Relaxed structures: Tl(0001) on Ti2N(110) (anti-rutile structure)

The metal film is strained to fit the substrate, and the learned potential PET-MAD placed it. DFT then relaxed the substrate's upper half and the film's two nearest planes, with the rest of the film rigid.

The strained film alone (40 Tl atoms), relaxed in r2SCAN+rVV10:
40
Lattice="-6.9649 0 0 0 -15.0929 0 0 0 30.8685" pbc="T T F"
Tl -5.494 -13.17 16.905
Tl -2.053 -13.174 16.89
Tl -4.089 -10.165 16.931
Tl -0.646 -10.164 16.949
Tl -6.287 -7.175 16.944
Tl -4.862 -4.121 16.912
Tl -1.406 -4.079 16.879
Tl -3.328 -1.118 16.93
Tl -2.827 -7.132 16.961
Tl -6.829 -1.094 16.987
Tl -4.477 -14.678 19.61
Tl -1.018 -14.649 19.624
Tl -6.524 -11.654 19.65
Tl -3.047 -11.647 19.636
Tl -5.157 -8.642 19.623
Tl -1.665 -8.61 19.622
Tl -3.819 -5.611 19.636
Tl -0.328 -5.574 19.625
Tl -5.842 -2.588 19.661
Tl -2.377 -2.617 19.663
Tl -5.385 -13.104 22.283
Tl -1.902 -13.104 22.283
Tl -3.992 -10.086 22.283
Tl -0.509 -10.086 22.283
Tl -6.081 -7.067 22.283
Tl -2.599 -7.067 22.283
Tl -4.688 -4.049 22.283
Tl -1.206 -4.049 22.283
Tl -6.778 -1.03 22.283
Tl -3.295 -1.03 22.283
Tl -3.527 -14.111 25.041
Tl -0.045 -14.111 25.041
Tl -5.617 -11.092 25.041
Tl -2.134 -11.092 25.041
Tl -4.224 -8.074 25.041
Tl -0.742 -8.074 25.041
Tl -6.314 -5.055 25.041
Tl -2.831 -5.055 25.041
Tl -4.921 -2.036 25.041
Tl -1.438 -2.036 25.041

The substrate's slab alone (30 N and 60 Ti atoms), relaxed in r2SCAN+rVV10:
90
Lattice="-6.9649 0 0 0 -15.0929 0 0 0 30.8685" pbc="T T F"
Ti -3.482 -12.077 5.5
Ti -3.482 -9.058 5.5
Ti -3.482 -6.04 5.5
Ti -3.482 -3.021 5.5
Ti -3.482 -0.003 5.5
N -0.001 -12.076 6.722
N -0.001 -9.058 6.722
N -0.001 -6.039 6.722
N -0.001 -3.02 6.722
N -0.001 -0.002 6.722
Ti -5.59 -13.586 6.793
N -3.484 -13.586 6.791
Ti -1.378 -13.585 6.791
Ti -5.59 -10.567 6.793
N -3.484 -10.567 6.791
Ti -1.378 -10.567 6.791
Ti -5.59 -7.548 6.793
N -3.484 -7.548 6.791
Ti -1.378 -7.548 6.791
Ti -5.59 -4.53 6.793
N -3.484 -4.53 6.791
Ti -1.378 -4.529 6.791
Ti -5.59 -1.511 6.793
N -3.484 -1.511 6.791
Ti -1.378 -1.511 6.791
Ti -3.483 -12.076 8.202
Ti -3.483 -9.057 8.202
Ti -3.483 -6.038 8.202
Ti -3.483 -3.02 8.202
Ti -3.483 -0.001 8.202
Ti -0.001 -12.075 8.864
Ti -0.001 -9.056 8.864
Ti -0.001 -6.037 8.864
Ti -0.001 -3.019 8.864
Ti -0.001 0 8.864
Ti -4.898 -13.584 10.272
Ti -2.067 -13.584 10.272
N 0 -13.584 10.272
N -3.482 -12.074 10.272
Ti -4.898 -10.565 10.272
Ti -2.067 -10.565 10.272
N 0 -10.565 10.272
N -3.482 -9.056 10.272
Ti -4.898 -7.546 10.272
Ti -2.067 -7.546 10.272
N 0 -7.546 10.272
N -3.482 -6.037 10.272
Ti -4.898 -4.528 10.272
Ti -2.067 -4.528 10.272
N 0 -4.528 10.272
N -3.482 -3.019 10.272
Ti -4.898 -1.509 10.272
Ti -2.067 -1.509 10.272
N 0 -1.509 10.272
N -3.482 0 10.272
Ti 0 -12.075 11.679
Ti 0 -9.056 11.679
Ti 0 -6.037 11.679
Ti 0 -3.019 11.679
Ti 0 0 11.679
Ti -3.483 -12.076 12.34
Ti -3.483 -9.057 12.34
Ti -3.483 -6.038 12.34
Ti -3.483 -3.02 12.34
Ti -3.483 -0.001 12.34
N -3.482 -13.586 13.75
N -3.482 -10.567 13.75
N -3.482 -7.548 13.75
N -3.482 -4.53 13.75
N -3.482 -1.511 13.75
Ti -5.588 -13.585 13.752
Ti -1.377 -13.585 13.752
N 0 -12.076 13.821
Ti -5.588 -10.567 13.752
Ti -1.377 -10.567 13.752
N 0 -9.057 13.821
Ti -5.588 -7.548 13.752
Ti -1.377 -7.548 13.752
N 0 -6.039 13.821
Ti -5.588 -4.53 13.752
Ti -1.377 -4.529 13.752
N 0 -3.02 13.821
Ti -5.588 -1.511 13.752
Ti -1.377 -1.511 13.752
N 0 -0.002 13.821
Ti -3.483 -12.077 15.042
Ti -3.483 -9.058 15.042
Ti -3.483 -6.04 15.042
Ti -3.483 -3.021 15.042
Ti -3.483 -0.002 15.042

The strained film alone (40 Tl atoms), relaxed in r2SCAN+rVV10:
40
Lattice="-6.9649 0 0 0 -15.0929 0 0 0 30.8685" pbc="T T F"
Tl -5.692 -12.905 17.387
Tl -2.21 -12.905 17.387
Tl -4.3 -9.886 17.387
Tl -0.818 -9.887 17.387
Tl -6.39 -6.868 17.387
Tl -2.907 -6.868 17.387
Tl -4.996 -3.85 17.387
Tl -1.513 -3.849 17.387
Tl -3.604 -0.831 17.387
Tl -0.122 -0.831 17.387
Tl -4.081 -13.974 20.092
Tl -0.598 -13.974 20.092
Tl -6.17 -10.956 20.092
Tl -2.688 -10.956 20.092
Tl -4.777 -7.937 20.092
Tl -1.295 -7.937 20.092
Tl -6.866 -4.919 20.092
Tl -3.384 -4.919 20.092
Tl -5.474 -1.9 20.092
Tl -1.992 -1.9 20.092
Tl -5.724 -12.913 22.695
Tl -2.241 -12.913 22.695
Tl -4.331 -9.895 22.695
Tl -0.848 -9.895 22.695
Tl -6.42 -6.876 22.695
Tl -2.938 -6.876 22.695
Tl -5.027 -3.858 22.695
Tl -1.545 -3.858 22.695
Tl -3.634 -0.839 22.695
Tl -0.152 -0.839 22.695
Tl -3.866 -13.919 25.454
Tl -0.384 -13.919 25.454
Tl -5.956 -10.901 25.454
Tl -2.473 -10.901 25.454
Tl -4.563 -7.882 25.454
Tl -1.08 -7.882 25.454
Tl -6.652 -4.864 25.454
Tl -3.17 -4.864 25.454
Tl -5.259 -1.845 25.454
Tl -1.777 -1.845 25.454
